Relaxed structures from a DFT study of PtAl2 (Fm-3m)

They can include metastable forms and reference structures, such as a clean host or a free molecule. Learned potentials proposed many of the starting structures, and made any amorphous part.

A crystal (2 Al and 1 Pt atoms), relaxed in rev-vdW-DF2:
3
Lattice="0 2.9641 2.9641 2.9641 0 2.9641 2.9641 2.9641 0" pbc="T T T"
Pt 0 0 0
Al 1.482 1.482 1.482
Al 4.446 4.446 4.446
